Relaxed point defects in Tm7IrS5 (Cmc21)

Each is one defect in a periodic cell, named by the atoms that it adds and removes. Nearby atoms may have rearranged, and its site needn't be the most stable one. Unless it was free, the lattice is the bulk crystal's, which may come from another functional.

One S vacancy (Ir6S29Tm42), relaxed in r2SCAN:
77
Lattice="-5.6757 -6.3091 0 0 -12.6181 0 0 -25.2362 23.0766" pbc="T T T"
Tm -3.784 -12.141 0.009
Tm 0 -12.134 0.01
Tm -1.892 -5.832 0.009
Tm -1.892 -15.181 1.596
Tm -3.784 -8.872 1.596
Tm 0 -8.886 1.615
S -3.786 -13.349 2.494
S 0 -13.349 2.492
S -1.89 -7.04 2.494
Tm -3.783 -17.893 3.228
Tm -1.892 -11.584 3.228
Tm 0 -5.269 3.211
S -1.887 -16.189 4.096
S -3.789 -9.88 4.096
S 0 -9.893 4.147
Tm -3.764 -14.463 4.901
Tm 0 -14.456 4.891
Tm -1.912 -8.154 4.901
S -3.786 -19.041 5.777
S -1.889 -12.732 5.777
S 0 -6.438 5.777
Tm -3.783 -23.584 6.54
Tm -1.893 -17.275 6.54
Tm 0 -10.997 6.582
S -1.914 -21.846 7.375
S -3.761 -15.537 7.375
S 0 -15.543 7.357
Tm 0 -20.252 8.508
Tm -3.811 -20.191 8.501
Tm -1.865 -13.882 8.501
S -3.804 -24.68 8.959
S -1.872 -18.371 8.959
Tm -1.885 -22.889 9.879
Tm -3.79 -16.58 9.879
Tm 0 -16.525 9.874
Ir -3.767 -21.372 11.288
Ir 0 -21.41 11.255
Ir -1.909 -15.063 11.288
Tm -3.799 -25.723 11.53
Tm -1.877 -19.414 11.53
Tm 0 -13.123 11.528
Tm -3.78 -28.979 13.121
Tm -1.896 -22.67 13.121
Tm 0 -16.348 13.114
S -3.787 -24.501 14.01
S 0 -24.491 14.012
S -1.888 -18.192 14.01
Tm -3.791 -32.577 14.731
Tm -1.885 -26.268 14.731
Tm 0 -19.956 14.764
S -3.78 -27.969 15.618
S 0 -27.971 15.622
S -1.896 -21.66 15.618
Tm -1.891 -29.693 16.41
Tm -3.784 -23.384 16.41
Tm 0 -23.378 16.413
S -3.785 -31.416 17.304
S 0 -31.413 17.314
S -1.891 -25.107 17.304
Tm -1.89 -33.191 18.059
Tm -3.785 -26.881 18.059
Tm 0 -26.88 18.061
S -3.783 -34.924 18.904
S -1.893 -28.615 18.904
S 0 -22.305 18.909
Tm -1.89 -36.547 20.055
Tm -3.785 -30.237 20.055
Tm 0 -30.24 20.05
S -3.783 -38.417 20.494
S -1.893 -32.108 20.494
S 0 -25.797 20.494
Tm -3.786 -33.928 21.437
Tm 0 -33.928 21.445
Tm -1.89 -27.619 21.437
Ir 0 -29.102 22.85
Ir -3.782 -41.713 22.854
Ir -1.894 -35.404 22.854
